Relaxed crystal structures

Cu2FeSnSe4 (I-42m), relaxed in r2SCAN:
{"group": "I-42m", "cell": {"a": 5.731, "c": 11.198}, "sites": [["Cu", "4d", 0, 0.5, 0.25], ["Fe", "2a", 0, 0, 0], ["Sn", "2b", 0, 0, 0.5], ["Se", "8i", 0.238, 0.238, 0.1334]]}

Cu16Fe7ScSn8Se32 (I-42m), relaxed in r2SCAN:
{"group": "I-42m", "cell": {"a": 11.498, "c": 22.482}, "sites": [["Cu", "16j", 0.0001, 0.2499, 0.1255], ["Cu", "16j", 0.0016, 0.2529, 0.3735], ["Fe", "2a", 0, 0, 0], ["Fe", "4c", 0, 0.5, 0], ["Fe", "8i", 0.25, 0.25, 0.2505], ["Sc", "2b", 0, 0, 0.5], ["Sn", "4d", 0, 0.5, 0.25], ["Sn", "4e", 0, 0, 0.2498], ["Sn", "8i", 0.245, 0.245, 0.998], ["Se", "8i", 0.1171, 0.1171, 0.0675], ["Se", "8i", 0.1264, 0.1264, 0.5696], ["Se", "8i", 0.1313, 0.1313, 0.3169], ["Se", "8i", 0.1315, 0.1315, 0.8168], ["Se", "16j", 0.1168, 0.3823, 0.9328], ["Se", "16j", 0.1308, 0.3679, 0.1839]]}

Cu16Fe7PdSn8Se32 (I-42m), relaxed in r2SCAN:
{"group": "I-42m", "cell": {"a": 11.46, "c": 22.42}, "sites": [["Cu", "16j", 0.001, 0.2494, 0.1247], ["Cu", "16j", 0.0011, 0.2504, 0.3749], ["Fe", "2a", 0, 0, 0], ["Fe", "4c", 0, 0.5, 0], ["Fe", "8i", 0.2493, 0.2493, 0.7504], ["Pd", "2b", 0, 0, 0.5], ["Sn", "4d", 0, 0.5, 0.25], ["Sn", "4e", 0, 0, 0.2499], ["Sn", "8i", 0.249, 0.249, 0.4983], ["Se", "8i", 0.1179, 0.1179, 0.9333], ["Se", "8i", 0.1205, 0.1205, 0.4309], ["Se", "8i", 0.1311, 0.1311, 0.6832], ["Se", "8i", 0.1318, 0.1318, 0.1837], ["Se", "16j", 0.1192, 0.38, 0.5662], ["Se", "16j", 0.1302, 0.3682, 0.8169]]}

Cu16Fe7InSn8Se32 (I-42m), relaxed in r2SCAN:
{"group": "I-42m", "cell": {"a": 11.496, "c": 22.516}, "sites": [["Cu", "16j", 0.0001, 0.2497, 0.1252], ["Cu", "16j", 0.0016, 0.2535, 0.6272], ["Fe", "2a", 0, 0, 0], ["Fe", "4c", 0, 0.5, 0], ["Fe", "8i", 0.25, 0.25, 0.2494], ["In", "2b", 0, 0, 0.5], ["Sn", "4d", 0, 0.5, 0.25], ["Sn", "4e", 0, 0, 0.2496], ["Sn", "8i", 0.2457, 0.2457, 0.0021], ["Se", "8i", 0.1175, 0.1175, 0.9328], ["Se", "8i", 0.127, 0.127, 0.4288], ["Se", "8i", 0.1313, 0.1313, 0.6832], ["Se", "8i", 0.1316, 0.1316, 0.1831], ["Se", "16j", 0.117, 0.3825, 0.0673], ["Se", "16j", 0.1304, 0.3673, 0.816]]}

SrCu16Fe7Sn8Se32 (I-42m), relaxed in r2SCAN:
{"group": "I-42m", "cell": {"a": 11.57, "c": 22.444}, "sites": [["Sr", "2a", 0, 0, 0], ["Cu", "16j", 0.0008, 0.2486, 0.3739], ["Cu", "16j", 0.0036, 0.2572, 0.8732], ["Fe", "2b", 0, 0, 0.5], ["Fe", "4c", 0, 0.5, 0], ["Fe", "8i", 0.249, 0.249, 0.7504], ["Sn", "4d", 0, 0.5, 0.25], ["Sn", "4e", 0, 0, 0.2488], ["Sn", "8i", 0.2424, 0.2424, 0.5006], ["Se", "8i", 0.1148, 0.1148, 0.568], ["Se", "8i", 0.1308, 0.1308, 0.3154], ["Se", "8i", 0.1308, 0.1308, 0.8181], ["Se", "8i", 0.1425, 0.1425, 0.0775], ["Se", "16j", 0.1174, 0.3788, 0.4338], ["Se", "16j", 0.1274, 0.3683, 0.6847]]}

Cu16CdFe7Sn8Se32 (I-42m), relaxed in r2SCAN:
{"group": "I-42m", "cell": {"a": 11.487, "c": 22.492}, "sites": [["Cu", "16j", 0.0003, 0.2494, 0.3749], ["Cu", "16j", 0.0015, 0.2537, 0.8734], ["Cd", "2a", 0, 0, 0], ["Fe", "2b", 0, 0, 0.5], ["Fe", "4c", 0, 0.5, 0], ["Fe", "8i", 0.2496, 0.2496, 0.7504], ["Sn", "4d", 0, 0.5, 0.25], ["Sn", "4e", 0, 0, 0.2498], ["Sn", "8i", 0.2481, 0.2481, 0.4999], ["Se", "8i", 0.1181, 0.1181, 0.5667], ["Se", "8i", 0.1281, 0.1281, 0.0719], ["Se", "8i", 0.1309, 0.1309, 0.3165], ["Se", "8i", 0.1309, 0.1309, 0.817], ["Se", "16j", 0.1184, 0.3807, 0.4334], ["Se", "16j", 0.1292, 0.3681, 0.6841]]}

Cu16MgFe7Sn8Se32 (I-42m), relaxed in r2SCAN:
{"group": "I-42m", "cell": {"a": 11.476, "c": 22.47}, "sites": [["Cu", "16j", 0, 0.2497, 0.3748], ["Cu", "16j", 0.0011, 0.2523, 0.1259], ["Mg", "2a", 0, 0, 0], ["Fe", "2b", 0, 0, 0.5], ["Fe", "4c", 0, 0.5, 0], ["Fe", "8i", 0.2498, 0.2498, 0.2497], ["Sn", "4d", 0, 0.5, 0.25], ["Sn", "4e", 0, 0, 0.2498], ["Sn", "8i", 0.2486, 0.2486, 0.5003], ["Se", "8i", 0.1186, 0.1186, 0.4333], ["Se", "8i", 0.1251, 0.1251, 0.9303], ["Se", "8i", 0.131, 0.131, 0.1831], ["Se", "8i", 0.1309, 0.1309, 0.6834], ["Se", "16j", 0.1184, 0.3807, 0.5667], ["Se", "16j", 0.13, 0.3686, 0.3161]]}

Cu16MnFe7Sn8Se32 (I-42m), relaxed in r2SCAN:
{"group": "I-42m", "cell": {"a": 11.469, "c": 22.462}, "sites": [["Cu", "16j", 0.0001, 0.2498, 0.375], ["Cu", "16j", 0.0007, 0.2516, 0.8742], ["Mn", "2a", 0, 0, 0], ["Fe", "2b", 0, 0, 0.5], ["Fe", "4c", 0, 0.5, 0], ["Fe", "8i", 0.2498, 0.2498, 0.7502], ["Sn", "4d", 0, 0.5, 0.25], ["Sn", "4e", 0, 0, 0.2499], ["Sn", "8i", 0.2492, 0.2492, 0.4998], ["Se", "8i", 0.1187, 0.1187, 0.5667], ["Se", "8i", 0.1232, 0.1232, 0.0689], ["Se", "8i", 0.131, 0.131, 0.3166], ["Se", "8i", 0.131, 0.131, 0.8168], ["Se", "16j", 0.1187, 0.381, 0.4334], ["Se", "16j", 0.1301, 0.3686, 0.6837]]}

Cu16ZnFe7Sn8Se32 (I-42m), relaxed in r2SCAN:
{"group": "I-42m", "cell": {"a": 11.45, "c": 22.464}, "sites": [["Cu", "16j", 0.0003, 0.2503, 0.1254], ["Cu", "16j", 0.0002, 0.2499, 0.3751], ["Zn", "2a", 0, 0, 0], ["Fe", "2b", 0, 0, 0.5], ["Fe", "4c", 0, 0.5, 0], ["Fe", "8i", 0.25, 0.25, 0.2499], ["Sn", "4d", 0, 0.5, 0.25], ["Sn", "4e", 0, 0, 0.2502], ["Sn", "8i", 0.2494, 0.2494, 0.0005], ["Se", "8i", 0.1196, 0.1196, 0.4336], ["Se", "8i", 0.1201, 0.1201, 0.9324], ["Se", "8i", 0.131, 0.131, 0.1834], ["Se", "8i", 0.131, 0.131, 0.6831], ["Se", "16j", 0.1187, 0.3812, 0.0667], ["Se", "16j", 0.1308, 0.3688, 0.3165]]}

Cu16NiFe7Sn8Se32 (Cm), relaxed in r2SCAN:
{"group": "Cm", "cell": {"a": 16.166, "b": 16.141, "c": 13.802, "beta": 125.57}, "sites": [["Cu", "4b", 0, 0.1224, 0], ["Cu", "4b", 0.0004, 0.1241, 0.4943], ["Cu", "4b", 0.2477, 0.374, 0.9942], ["Cu", "4b", 0.2495, 0.1252, 0.4975], ["Cu", "4b", 0.2494, 0.1248, 0.9977], ["Cu", "4b", 0.2489, 0.3755, 0.4955], ["Cu", "4b", 0.4989, 0.1252, 0.9972], ["Cu", "4b", 0.4998, 0.1253, 0.4969], ["Ni", "2a", 0.9906, 0, 0.2447], ["Fe", "2a", 0, 0, 0.7481], ["Fe", "2a", 0.4985, 0, 0.247], ["Fe", "2a", 0.4991, 0, 0.7465], ["Fe", "4b", 0.2483, 0.2501, 0.746], ["Fe", "4b", 0.2486, 0.2502, 0.2468], ["Sn", "2a", 0.2468, 0, 0.2478], ["Sn", "2a", 0.2497, 0, 0.7474], ["Sn", "2a", 0.7492, 0, 0.245], ["Sn", "2a", 0.7493, 0, 0.7464], ["Sn", "4b", 0.4984, 0.251, 0.7466], ["Sn", "4b", 0.4992, 0.2529, 0.2476], ["Se", "2a", 0.0493, 0, 0.1199], ["Se", "2a", 0.0521, 0, 0.6147], ["Se", "2a", 0.3131, 0, 0.115], ["Se", "2a", 0.3145, 0, 0.614], ["Se", "2a", 0.5514, 0, 0.1139], ["Se", "2a", 0.5518, 0, 0.6133], ["Se", "2a", 0.8102, 0, 0.108], ["Se", "2a", 0.8147, 0, 0.6136], ["Se", "4b", 0.0633, 0.249, 0.6126], ["Se", "4b", 0.0636, 0.2496, 0.1139], ["Se", "4b", 0.0649, 0.3808, 0.8791], ["Se", "4b", 0.0662, 0.1183, 0.8821], ["Se", "4b", 0.0659, 0.3801, 0.3793], ["Se", "4b", 0.0681, 0.1145, 0.3795], ["Se", "4b", 0.3014, 0.2503, 0.1139], ["Se", "4b", 0.3009, 0.2505, 0.6129], ["Se", "4b", 0.3158, 0.1316, 0.8804], ["Se", "4b", 0.3164, 0.3686, 0.8798], ["Se", "4b", 0.3167, 0.1316, 0.3806], ["Se", "4b", 0.3168, 0.3692, 0.3795]]}
